Relaxed crystal structures

LuPt2Cu (P4/mmm), relaxed in r2SCAN:
{"group": "P4/mmm", "cell": {"a": 4.081, "c": 3.857}, "sites": [["Lu", "1a", 0, 0, 0], ["Pt", "2e", 0, 0.5, 0.5], ["Cu", "1c", 0.5, 0.5, 0]]}

Lu7TiPt16Cu8 (P4/mmm), relaxed in r2SCAN:
{"group": "P4/mmm", "cell": {"a": 8.141, "c": 7.656}, "sites": [["Ti", "1a", 0, 0, 0], ["Lu", "1b", 0, 0, 0.5], ["Lu", "1c", 0.5, 0.5, 0], ["Lu", "1d", 0.5, 0.5, 0.5], ["Lu", "2f", 0, 0.5, 0], ["Lu", "2e", 0, 0.5, 0.5], ["Pt", "8s", 0.2439, 0, 0.2412], ["Pt", "8t", 0.2489, 0.5, 0.25], ["Cu", "4j", 0.2461, 0.2461, 0], ["Cu", "4k", 0.2487, 0.2487, 0.5]]}

Lu7Pt16Cu8Al (P4/mmm), relaxed in r2SCAN:
{"group": "P4/mmm", "cell": {"a": 8.144, "c": 7.613}, "sites": [["Al", "1a", 0, 0, 0], ["Lu", "1b", 0, 0, 0.5], ["Lu", "1c", 0.5, 0.5, 0], ["Lu", "1d", 0.5, 0.5, 0.5], ["Lu", "2f", 0, 0.5, 0], ["Lu", "2e", 0, 0.5, 0.5], ["Pt", "8s", 0.2436, 0, 0.2404], ["Pt", "8t", 0.2491, 0.5, 0.2499], ["Cu", "4j", 0.248, 0.248, 0], ["Cu", "4k", 0.2487, 0.2487, 0.5]]}

Lu7Pt16Cu8Si (P4/mmm), relaxed in r2SCAN:
{"group": "P4/mmm", "cell": {"a": 8.157, "c": 7.578}, "sites": [["Si", "1a", 0, 0, 0], ["Lu", "1b", 0, 0, 0.5], ["Lu", "1c", 0.5, 0.5, 0], ["Lu", "1d", 0.5, 0.5, 0.5], ["Lu", "2f", 0, 0.5, 0], ["Lu", "2e", 0, 0.5, 0.5], ["Pt", "8s", 0.2413, 0, 0.2354], ["Pt", "8t", 0.2488, 0.5, 0.2504], ["Cu", "4j", 0.2514, 0.2514, 0], ["Cu", "4k", 0.2479, 0.2479, 0.5]]}

Lu7Pt16Cu8Be (P4/mmm), relaxed in r2SCAN:
{"group": "P4/mmm", "cell": {"a": 8.148, "c": 7.544}, "sites": [["Be", "1a", 0, 0, 0], ["Lu", "1b", 0, 0, 0.5], ["Lu", "1c", 0.5, 0.5, 0], ["Lu", "1d", 0.5, 0.5, 0.5], ["Lu", "2f", 0, 0.5, 0], ["Lu", "2e", 0, 0.5, 0.5], ["Pt", "8s", 0.2411, 0, 0.2366], ["Pt", "8t", 0.2488, 0.5, 0.2497], ["Cu", "4j", 0.2474, 0.2474, 0], ["Cu", "4k", 0.2483, 0.2483, 0.5]]}

Lu7Pt16Cu8Be (I4/mmm), relaxed in r2SCAN:
{"group": "I4/mmm", "cell": {"a": 11.545, "c": 7.505}, "sites": [["Be", "2a", 0, 0, 0], ["Lu", "2b", 0, 0, 0.5], ["Lu", "4c", 0, 0.5, 0], ["Lu", "8h", 0.2565, 0.2565, 0], ["Pt", "16m", 0.1204, 0.1204, 0.2302], ["Pt", "16k", 0.1256, 0.6256, 0.25], ["Cu", "8i", 0.2499, 0, 0], ["Cu", "8j", 0.252, 0.5, 0]]}

Lu7NiPt16Cu8 (I4/mmm), relaxed in r2SCAN:
{"group": "I4/mmm", "cell": {"a": 11.506, "c": 7.605}, "sites": [["Ni", "2a", 0, 0, 0], ["Lu", "2b", 0, 0, 0.5], ["Lu", "4c", 0, 0.5, 0], ["Lu", "8h", 0.2537, 0.2537, 0], ["Pt", "16m", 0.122, 0.122, 0.2395], ["Pt", "16k", 0.1254, 0.6254, 0.25], ["Cu", "8i", 0.2457, 0, 0], ["Cu", "8j", 0.2514, 0.5, 0]]}

Lu6Pt14Cu7Be (P-1), relaxed in r2SCAN:
{"group": "P-1", "cell": {"a": 6.88, "b": 8.535, "c": 9.129, "alpha": 115.37, "beta": 74.4, "gamma": 78.88}, "sites": [["Be", "1a", 0, 0, 0], ["Lu", "2i", 0.297, 0.8582, 0.2824], ["Lu", "2i", 0.5843, 0.7081, 0.5665], ["Lu", "2i", 0.8598, 0.5701, 0.8594], ["Pt", "2i", 0.2044, 0.1341, 0.2048], ["Pt", "2i", 0.9266, 0.2689, 0.9288], ["Pt", "2i", 0.6417, 0.4276, 0.6431], ["Pt", "1f", 0.5, 0, 0.5], ["Pt", "2i", 0.3397, 0.0601, 0.8601], ["Pt", "2i", 0.7896, 0.3359, 0.2724], ["Pt", "2i", 0.9339, 0.788, 0.4271], ["Pt", "1e", 0.5, 0.5, 0], ["Cu", "2i", 0.4326, 0.7882, 0.9283], ["Cu", "2i", 0.1431, 0.9279, 0.6435], ["Cu", "2i", 0.7185, 0.6417, 0.2128], ["Cu", "1g", 0, 0.5, 0.5]]}

Lu7Pt16Cu7BeAl (Imm2), relaxed in r2SCAN:
{"group": "Imm2", "cell": {"a": 11.615, "b": 7.503, "c": 11.561}, "sites": [["Be", "2a", 0, 0, -0.0083], ["Al", "2a", 0, 0, 0.2416], ["Lu", "2b", 0, 0.5, 0.0013], ["Lu", "2b", 0, 0.5, 0.4979], ["Lu", "2a", 0, 0, 0.5068], ["Lu", "4c", 0.2635, 0, 0.2576], ["Lu", "4c", 0.2576, 0, 0.7446], ["Pt", "8e", 0.1217, 0.2249, 0.1205], ["Pt", "8e", 0.1202, 0.229, 0.8808], ["Pt", "8e", 0.3744, 0.2499, 0.1255], ["Pt", "8e", 0.3748, 0.257, 0.8739], ["Cu", "2a", 0, 0, 0.752], ["Cu", "4c", 0.2525, 0, -0.001], ["Cu", "2b", 0, 0.5, 0.7519], ["Cu", "2b", 0, 0.5, 0.248], ["Cu", "4c", 0.252, 0, 0.5006]]}

Lu7Pt16Cu7BeZn (Imm2), relaxed in r2SCAN:
{"group": "Imm2", "cell": {"a": 11.571, "b": 7.517, "c": 11.555}, "sites": [["Be", "2a", 0, 0, -0.009], ["Zn", "2a", 0, 0, 0.2459], ["Lu", "2b", 0, 0.5, 0.0002], ["Lu", "2b", 0, 0.5, 0.4994], ["Lu", "2a", 0, 0, 0.5036], ["Lu", "4c", 0.2594, 0, 0.2565], ["Lu", "4c", 0.2568, 0, 0.744], ["Pt", "8e", 0.1212, 0.23, 0.12], ["Pt", "8e", 0.1204, 0.2303, 0.8799], ["Pt", "8e", 0.3744, 0.25, 0.1257], ["Pt", "8e", 0.3742, 0.2523, 0.8748], ["Cu", "2a", 0, 0, 0.7511], ["Cu", "4c", 0.2504, 0, -0.0002], ["Cu", "2b", 0, 0.5, 0.7519], ["Cu", "2b", 0, 0.5, 0.2482], ["Cu", "4c", 0.2517, 0, 0.5001]]}

Lu7Pt16Cu8Be (Imm2), relaxed in r2SCAN:
{"group": "Imm2", "cell": {"a": 11.527, "b": 7.578, "c": 11.496}, "sites": [["Cu", "2a", 0, 0, -0.008], ["Be", "2a", 0, 0, 0.2175], ["Lu", "2b", 0, 0.5, -0.0029], ["Lu", "2b", 0, 0.5, 0.495], ["Lu", "2a", 0, 0, 0.495], ["Lu", "4c", 0.2567, 0, 0.2501], ["Lu", "4c", 0.2547, 0, 0.7417], ["Pt", "8e", 0.1212, 0.2331, 0.1191], ["Pt", "8e", 0.1224, 0.2403, 0.8737], ["Pt", "8e", 0.3745, 0.2508, 0.1202], ["Pt", "8e", 0.3756, 0.2527, 0.8691], ["Cu", "2a", 0, 0, 0.7497], ["Cu", "4c", 0.2465, 0, -0.0049], ["Cu", "2b", 0, 0.5, 0.7471], ["Cu", "2b", 0, 0.5, 0.2441], ["Cu", "4c", 0.2513, 0, 0.4956]]}

Lu7Pt16Cu8Be (Cm), relaxed in r2SCAN:
{"group": "Im", "cell": {"a": 7.691, "b": 11.473, "c": 11.527, "beta": 90.09}, "sites": [["Cu", "2a", 0, 0, 0.997], ["Be", "2a", 0.1749, 0, 0.2431], ["Lu", "2a", 0.5039, 0, -0.0082], ["Lu", "2a", 0.5034, 0, 0.4972], ["Lu", "2a", -0.0012, 0, 0.4912], ["Lu", "4b", -0.0008, 0.2486, 0.2471], ["Lu", "4b", 0.0034, 0.2517, 0.7401], ["Pt", "4b", 0.2466, 0.1279, 0.1094], ["Pt", "4b", 0.7558, 0.1212, 0.1171], ["Pt", "4b", 0.2446, 0.1219, 0.8699], ["Pt", "4b", 0.7601, 0.122, 0.8707], ["Pt", "4b", 0.2513, 0.3748, 0.1209], ["Pt", "4b", 0.7519, 0.3753, 0.1199], ["Pt", "4b", 0.2558, 0.1312, 0.3754], ["Pt", "4b", 0.7459, 0.1259, 0.3705], ["Cu", "2a", 0.0018, 0, 0.7489], ["Cu", "4b", 0.0005, 0.2411, -0.0049], ["Cu", "2a", 0.5022, 0, 0.7454], ["Cu", "2a", 0.5112, 0, 0.2437], ["Cu", "4b", 0.0037, 0.2497, 0.4928]]}
